Relaxed surfaces of LiSbO3 (R3c)

Miller indices refer to the conventional cell with roughly a = 5.1 Å, c = 13.5 Å. A slab's termination, or an adsorbate's site, needn't be the most stable one. Unless it was free, the lattice is the bulk crystal's, which may come from another functional.

A (11-20) slab (10 Li, 30 O and 10 Sb atoms), relaxed in r2SCAN+rVV10:
50
Lattice="5.3898 0 0 0.5625 7.3994 0 0 0 26.4557" pbc="T T F"
O 4.48 6.687 6.969
O 1.39 4.114 7.196
O 2.712 1.848 7.516
Li 0.557 2.288 7.648
Li 0.433 5.635 7.781
Sb 2.774 0.004 8.221
Sb 2.834 3.701 8.3
O 0.91 0.376 8.851
O 4.624 3.19 8.978
O 2.996 5.538 8.973
O 3.665 0.444 9.875
O 1.905 3.038 9.867
O 5.681 5.524 9.968
Sb 0.607 7.378 10.621
Sb 5.664 3.693 10.678
Li 3.285 2.069 10.793
Li 3.582 5.81 10.75
O 5.376 1.823 11.331
O 3.917 4.073 11.548
O 2.183 6.824 11.628
O 4.863 6.801 12.228
O 1.213 4.095 12.373
O 2.694 1.835 12.577
Li 0.523 2.098 13.212
Sb 2.981 3.69 13.239
Li 0.804 5.798 13.244
Sb 3.263 7.39 13.217
O 2.975 5.535 13.879
O 0.932 0.395 14.082
O 4.581 3.101 14.227
O 1.901 3.125 14.828
O 3.636 0.373 14.907
O 5.657 5.523 15.125
Li 3.301 2.11 15.706
Li 3.566 5.769 15.662
Sb 0.326 3.679 15.835
Sb 5.945 7.393 15.777
O 5.4 1.824 16.488
O 3.947 4.144 16.581
O 2.187 6.737 16.589
O 2.715 1.839 17.483
O 4.905 6.89 17.478
O 1.192 4.076 17.605
Sb 2.552 0.001 18.155
Sb 3.055 3.704 18.234
Li 0.152 1.936 18.675
Li 0.838 5.988 18.808
O 2.993 5.548 18.94
O 1.109 0.415 19.26
O 4.199 2.987 19.486

A (11-26) slab (14 Li, 42 O and 14 Sb atoms), relaxed in r2SCAN+rVV10 with the first 25 atoms held:
70
Lattice="7.4207 0 0 -3.5061 8.1093 0 0 0 26.1115" pbc="T T F"
Sb -2.699 6.854 11.001
Sb 1.012 6.854 11.001
O 2.845 6.155 11.1
O 4.043 3.167 11.176
O 4.994 0.628 11.295
O 0.332 0.217 12.212
Li -0.547 4.576 12.211
Li 3.163 4.576 12.211
O -0.865 2.649 12.331
O -2.222 5.569 12.408
Sb 1.012 2.042 12.691
Sb 4.722 2.042 12.691
O 2.845 1.343 12.79
O 0.537 6.463 12.867
O 1.488 3.925 12.985
O 4.247 3.513 13.903
Li -0.343 7.873 13.901
Li 3.367 7.873 13.901
O 3.049 5.945 14.021
O 5.199 0.756 14.098
Sb 1.216 5.338 14.381
Sb 4.926 5.338 14.381
O -0.661 4.639 14.48
O 0.537 1.651 14.557
O -2.018 7.221 14.676
O 4.09 6.688 6.984
O 5.876 0.848 7.082
Li -0.917 3.001 7.06
O -0.955 7.859 7.28
O 4.875 3.889 7.433
Li -1.628 5.629 7.553
Sb 0.496 0.244 7.708
O 0.826 2.102 7.695
O 0.11 4.644 7.744
Sb 4.242 0.355 7.921
Li 2.628 5.701 7.851
O 3.701 1.781 8.985
O 2.574 4.186 8.983
O 1.402 7.073 9.013
Sb 4.48 3.638 9.28
Sb 0.699 3.659 9.272
O -1.119 2.847 9.533
O 0.208 0.011 9.576
O 5.045 5.488 9.635
Li 6.691 1.335 10.571
Li 2.881 1.352 10.61
O 0.38 5.03 10.642
O 1.249 2.34 10.732
O -0.849 7.538 10.72
Li -0.845 2.811 14.798
Li 2.793 2.767 14.828
O 3.026 1.142 15.66
O 1.752 4.018 15.733
O 0.753 6.73 15.664
Sb 1.215 0.454 16.129
Sb 4.88 0.467 16.105
O 3.247 7.956 16.217
O 5.574 2.358 16.269
O 4.497 5.057 16.32
Sb 5.146 3.708 17.515
O 1.091 1.984 17.566
Sb 1.516 3.863 17.635
Li 3.503 6.595 17.579
O -1.823 7.498 17.624
Li 0.079 6.604 17.775
O 4.473 0.266 17.919
O -0.492 4.351 17.991
O 3.405 3.161 18.216
O 1.882 5.574 18.251
Li 2.798 0.972 18.356

A (11-26) slab (14 Li, 42 O and 14 Sb atoms), relaxed in r2SCAN+rVV10 with the first 30 atoms held:
70
Lattice="7.4207 0 0 -3.5061 8.1093 0 0 0 25.196" pbc="T T F"
Li 2.959 1.279 10.52
Li 6.669 1.279 10.52
O 0.332 5.029 10.522
O -0.865 7.461 10.641
O 1.284 2.272 10.718
Sb -2.699 6.854 11.001
Sb 1.012 6.854 11.001
O 2.845 6.155 11.1
O 4.043 3.167 11.176
O 4.994 0.628 11.295
O 0.332 0.217 12.212
Li -0.547 4.576 12.211
Li 3.163 4.576 12.211
O -0.865 2.649 12.331
O -2.222 5.569 12.408
Sb 1.012 2.042 12.691
Sb 4.722 2.042 12.691
O 2.845 1.343 12.79
O 0.537 6.463 12.867
O 1.488 3.925 12.985
O 4.247 3.513 13.903
Li -0.343 7.873 13.901
Li 3.367 7.873 13.901
O 3.049 5.945 14.021
O 5.199 0.756 14.098
Sb 1.216 5.338 14.381
Sb 4.926 5.338 14.381
O -0.661 4.639 14.48
O 0.537 1.651 14.557
O -2.018 7.221 14.676
O 6.02 0.809 7.039
O 4.217 6.613 6.996
Li 2.771 3.557 7.097
O -0.783 7.832 7.137
Li -0.965 2.906 7.167
O 4.705 3.719 7.392
Li -1.593 5.426 7.476
Sb 0.686 0.189 7.64
O 1.025 2.043 7.604
O 0.143 4.467 7.68
Sb 4.39 0.293 7.864
Li 3.098 5.993 8.677
O 3.749 1.691 8.925
O 2.596 4.112 8.923
O 1.457 7.042 9.025
Sb 0.718 3.62 9.28
Sb 4.516 3.554 9.302
O -1.097 2.753 9.437
O -3.307 8.042 9.483
O 4.932 5.459 9.568
Li 2.815 2.781 14.938
Li -0.36 2.964 15.391
O 0.742 6.759 15.587
O 3.021 1.133 15.723
O 1.642 4.025 15.783
Sb 4.884 0.47 16.101
Sb 1.237 0.386 16.228
O 5.481 2.394 16.244
O 3.257 7.966 16.176
O 4.405 5.044 16.251
O 0.807 2.066 17.421
Sb 5.014 3.74 17.473
Sb 1.42 3.84 17.715
O -1.869 7.397 17.671
O 4.734 0.136 17.932
Li 2.814 7.083 17.996
O -0.729 4.281 18.145
Li -0.095 6.868 18.145
O 3.345 3.309 18.263
O 1.584 5.528 18.426

A (0001) slab (6 Li, 18 O and 6 Sb atoms), relaxed in r2SCAN+rVV10 with the first 10 atoms held:
30
Lattice="5.1008 0 0 -2.5504 4.4174 0 0 0 27.1809" pbc="T T F"
Sb 0 2.945 11.654
O 0.692 1.406 12.66
O -1.679 3.115 12.66
O 0.987 4.314 12.66
Li 2.55 1.472 13.27
Sb 0 0 13.911
O 1.679 0.17 14.917
O 4.114 1.369 14.917
O 1.858 2.878 14.917
Li 0 2.945 15.527
Sb 0 0 7.21
O 3.4 0.127 8.16
O 0.96 1.409 8.16
O 3.291 2.881 8.16
Li 0 2.945 8.852
Sb 2.55 1.472 9.372
O -0.876 1.643 10.397
O 1.566 2.838 10.397
O -0.69 4.354 10.397
Li 0 0 11.023
Sb 2.55 1.472 16.174
O 0.861 1.611 17.166
O -1.586 2.867 17.166
O 0.725 4.357 17.166
Li 0 0 18.278
Sb 0 2.945 18.406
O -0.763 1.495 19.446
O 1.637 3.01 19.446
O -0.875 4.331 19.446
Li 2.55 1.472 20.095

A (11-20) slab (14 Li, 42 O and 14 Sb atoms), relaxed in r2SCAN+rVV10 with the first 24 atoms held:
70
Lattice="5.3898 0 0 0.5625 7.3994 0 0 0 31.5565" pbc="T T F"
Li 0.535 2.107 13.228
Sb 2.963 3.691 13.228
Li 0.816 5.807 13.228
Sb 3.244 7.391 13.228
O 2.964 5.53 13.92
O 0.922 0.398 14.099
O 4.553 3.094 14.215
O 1.858 3.094 14.791
O 3.617 0.398 14.907
O 5.659 5.53 15.086
Li 3.23 2.107 15.778
Sb 5.658 3.691 15.778
Li 3.511 5.807 15.778
Sb 5.939 7.391 15.778
O 5.377 1.83 16.47
O 3.898 4.098 16.649
O 2.139 6.793 16.765
O 4.834 6.793 17.342
O 1.203 4.098 17.457
O 2.683 1.83 17.637
Li 0.535 2.107 18.329
Sb 2.963 3.691 18.329
Li 0.816 5.807 18.329
Sb 3.244 7.391 18.329
O 4.464 6.689 6.975
O 1.375 4.116 7.194
O 2.693 1.848 7.518
Li 0.541 2.289 7.651
Li 5.806 5.637 7.786
Sb 2.755 0.005 8.225
Sb 2.817 3.703 8.3
O 0.894 0.379 8.861
O 4.607 3.189 8.977
O 2.978 5.539 8.975
O 3.645 0.441 9.88
O 1.889 3.041 9.867
O 5.665 5.526 9.967
Sb 0.587 7.378 10.629
Sb 5.646 3.694 10.676
Li 3.264 2.065 10.789
Li 3.563 5.817 10.754
O 5.36 1.825 11.336
O 3.9 4.079 11.545
O 2.156 6.814 11.647
O 4.843 6.799 12.232
O 1.197 4.103 12.365
O 2.673 1.831 12.564
O 2.954 5.531 18.993
O 0.916 0.403 19.191
O 4.562 3.099 19.325
O 1.875 3.114 19.909
O 3.619 0.38 20.011
O 5.641 5.525 20.22
Li 3.282 2.117 20.802
Li 3.545 5.765 20.768
Sb 0.306 3.679 20.927
Sb 5.927 7.394 20.881
O 5.384 1.826 21.589
O 3.926 4.141 21.677
O 2.17 6.74 21.69
O 2.696 1.839 22.582
O 4.888 6.889 22.579
O 1.175 4.079 22.695
Sb 2.536 0.003 23.257
Sb 3.037 3.705 23.331
Li 5.525 1.937 23.771
Li 0.823 5.988 23.905
O 2.974 5.548 24.038
O 1.093 0.417 24.363
O 4.183 2.99 24.582
